Crystal record: Rh2Zr3Cd (Fmmm)

Rh2Zr3Cd was modelled from RhIn2 (I4/mcm; itself a constructed crystal) by replacing 25% of the In by Cd in an ordered pattern, then replacing In by Zr.

How was it computed?
The geometry is from r2SCAN (our DFT code, 500 eV cutoff) under symmetry constraints. Values from the hybrid HSE06 (our DFT code), PBEsol (our DFT code) and the machine-learned potential PET-MAD-S 1.6 follow a separate relaxation.

Computing times, on virtual CPUs of a shared AMD EPYC server
Method | k-points | One run
r2SCAN (our DFT code) | 9×9×9 | 74 s on 1 CPU
PBEsol (our DFT code) | 9×9×9 | 58 s on 1 CPU
TPSS (VASP) | 9×9×9 | not given
mBEEF (VASP) | 9×9×9 | not given
HSE06 (our DFT code) | 7×7×7 | 1.9 min on 6 CPUs
PET-MAD-S 1.6 | n/a | under 1 s on 1 CPU
One run is the wall time to compute the 6-atom cell from scratch, at fixed geometry with those k-points, plus any analysis of its bands, orbitals and charges, which differs between methods.

A machine-learned potential finds that this structure, once disturbed, distorts and gains at least 252 meV per atom. HSE06 tends to make a metal's bands too wide and its moments too large, so a GGA is often nearer to measurement. The density of states is a broadened average over interpolated bands, and can be 20% or more from the value at the Fermi level itself.

Where are the atoms?
The crystal is orthorhombic, Fmmm (No. 69), with a = 6.156 Å, b = 9.082 Å, c = 9.185 Å. Its sites are Rh 8d (1/4, 0, 1/4); Cd 4b (0, 0, 1/2); Zr 4a (0, 0, 0), 8c (0, 1/4, 1/4).

What is known of its stability?
At 0 K, r2SCAN finds it unstable, with imaginary vibration at the zone centre (down to 81i cm⁻¹).

What does the calculation predict?
Property | r2SCAN | HSE06 | PBEsol | PET-MAD-S 1.6
Formation energy (eV/atom) | −0.245 | −0.307 | −0.198 | −0.230
Volume per atom (Å³) | 21.40 | 21.26 | 20.85 | 21.36
Bulk modulus (GPa) | n/a | 123 | 126 | 117
Density of states at E_F (states/eV per atom) | 0.83 | 0.68 | 0.88 | n/a
Shear modulus (GPa) | n/a | 37 | 37 | 22
Debye temperature from elasticity (K) | n/a | 267 | 265 | 205
Highest phonon at Γ (cm⁻¹) | 228 | 233 | 236 | 226

It has no band gap in r2SCAN, and the states at the Fermi level are mainly Zr d. It has none in HSE06 either.